Relaxed structures from a DFT study of the aqueous cleavage of the Sb-O bond of Sb(OH)2-OSb(OH)2 (a cluster model of the native oxide of a III-V compound of Sb) by acid hydrolysis with H3O⁺; 3 further explicit waters

They can include metastable forms and fragments. Learned potentials proposed many of the starting structures.

The reactants' complex (13 H, 9 O and 2 Sb atoms, charge +1, singlet), relaxed in B3LYP-D4 in a continuum of water:
24
pbc="F F F"
O 0.378 2.999 -0.107
Sb 0.986 1.31 0.839
O -0.894 0.793 1.431
O 0.875 0.252 -0.85
Sb -0.631 -0.278 -2.073
O -1.132 -1.947 -1.008
O -2.086 0.64 -1.035
O 1.568 -2.406 1.97
O -1.944 3.337 -1.452
O -0.87 -1.774 1.53
O 2.539 -1.88 -0.488
H 0.755 3.792 0.309
H -1.484 0.818 0.631
H 3.461 -1.591 -0.56
H -2.145 1.598 -1.288
H 1.979 -1.811 2.617
H -0.768 -2.756 -1.407
H 2.019 -2.212 1.103
H -0.984 -1.921 0.517
H -1.74 3.606 -2.361
H -0.912 -0.75 1.619
H 0.105 -2.038 1.748
H 1.994 -1.079 -0.696
H -1.068 3.299 -0.989

The products' complex (13 H, 9 O and 2 Sb atoms, charge +1, singlet), relaxed in B3LYP-D4 in a continuum of water:
24
pbc="F F F"
O 1.486 2.578 0.094
Sb 0.868 2.572 2.034
O 0.655 0.586 2.177
O -1.022 2.723 1.339
Sb -2.09 1.05 -0.58
O -2.583 -0.448 -1.839
O -1.553 -0.257 0.893
O -1.029 -2.835 -1.257
O 2.325 -1.064 0.88
O 1.005 -1.173 -1.316
O -0.187 1.01 -1.298
H 2.449 2.476 0
H -0.168 0.263 1.709
H -2.07 -1.268 -1.678
H -2.26 -0.34 1.555
H -0.999 -3.599 -1.855
H 0.293 -1.881 -1.255
H -1.308 3.646 1.237
H 1.555 -1.179 -0.446
H 3.189 -0.645 0.74
H 0.488 -0.243 -1.329
H 1.79 -0.407 1.408
H 0.432 1.632 -0.826
H -1.264 -3.196 -0.387

An intermediate (13 H, 9 O and 2 Sb atoms, charge +1, singlet), relaxed in B3LYP-D4 in a continuum of water:
24
pbc="F F F"
O 0.172 3.225 0.965
Sb 0.948 1.462 1.644
O -0.859 0.84 2.272
O 0.777 0.597 -0.151
Sb -0.732 0.401 -1.441
O -0.996 -1.686 -0.665
O -2.217 0.755 -0.111
O 1.045 -3.092 -1.585
O -0.722 2.812 -1.479
O -0.879 -1.878 1.973
O 2.755 -1.188 -0.68
H 0.778 3.968 1.123
H -1.492 0.888 1.511
H 3.338 -0.8 -1.349
H -2.694 1.572 -0.332
H 1.207 -3.926 -1.119
H -0.261 -2.284 -1.011
H 1.76 -2.474 -1.281
H -0.98 -1.771 0.339
H -0.358 3.094 -0.585
H -1.677 -2.254 2.375
H -0.882 -0.92 2.227
H 2.072 -0.493 -0.494
H -0.103 3.15 -2.146

An intermediate (13 H, 9 O and 2 Sb atoms, charge +1, singlet), relaxed in B3LYP-D4 in a continuum of water:
24
pbc="F F F"
O -0.128 3.108 0.318
Sb 0.771 1.437 1.05
O -0.993 0.715 1.752
O 0.606 0.472 -0.688
Sb -0.95 0.044 -1.89
O -1.231 -1.793 -0.932
O -2.397 0.643 -0.599
O 1.702 -2.46 1.712
O -0.952 2.647 -2.192
O -0.794 -1.854 1.536
O 2.4 -1.56 -0.73
H 0.383 3.908 0.526
H -1.657 0.774 1.016
H 3.291 -1.2 -0.853
H -2.745 1.512 -0.855
H 2.163 -1.95 2.396
H -0.795 -2.517 -1.411
H 2.063 -2.132 0.844
H -0.976 -1.887 0.498
H -0.263 2.888 -2.831
H -0.877 -0.859 1.754
H 0.196 -2.097 1.657
H 1.79 -0.777 -0.773
H -0.608 2.937 -1.305

An intermediate (13 H, 9 O and 2 Sb atoms, charge +1, singlet), relaxed in B3LYP-D4 in a continuum of water:
24
pbc="F F F"
O 1.656 2.343 0.266
Sb 0.746 2.527 2.06
O 0.682 0.552 2.267
O -1.129 2.473 1.149
Sb -1.972 1.107 -0.454
O -0.18 1.105 -1.355
O -1.495 -0.299 0.923
O -0.918 -2.534 -0.769
O 2.68 -0.875 1.059
O 1.329 -1.224 -1.344
O -2.294 -0.652 -1.991
H 2.06 3.178 -0.028
H -0.105 0.158 1.793
H 0.487 1.628 -0.843
H -1.346 -1.18 0.518
H -0.928 -3.494 -0.898
H 0.001 -2.211 -0.991
H -1.599 3.325 1.185
H 1.847 -1.13 -0.509
H 1.994 -0.358 1.553
H 0.8 -0.392 -1.397
H 2.778 -1.701 1.556
H -3.239 -0.857 -2.096
H -1.857 -1.49 -1.654

An intermediate (13 H, 9 O and 2 Sb atoms, charge +1, singlet), relaxed in B3LYP-D4 in a continuum of water:
24
pbc="F F F"
O 1.39 2.636 0.117
Sb 0.735 2.668 2.04
O 0.681 0.682 2.291
O -1.153 2.593 1.299
Sb -2.072 0.929 -0.467
O -0.2 0.972 -1.275
O -1.543 -0.254 1.094
O -0.741 -2.845 -1.157
O 2.462 -0.85 1.001
O 1.173 -1.127 -1.207
O -2.41 -0.81 -1.518
H 2.358 2.661 0.035
H -0.132 0.286 1.868
H 0.391 1.636 -0.828
H -1.479 -1.186 0.827
H -1.442 -2.167 -1.369
H 0.493 -1.89 -1.17
H -1.531 3.475 1.138
H 1.688 -1.089 -0.321
H 1.855 -0.272 1.543
H 0.593 -0.248 -1.253
H 2.58 -1.662 1.517
H -2.954 -0.665 -2.309
H -0.74 -3.471 -1.898
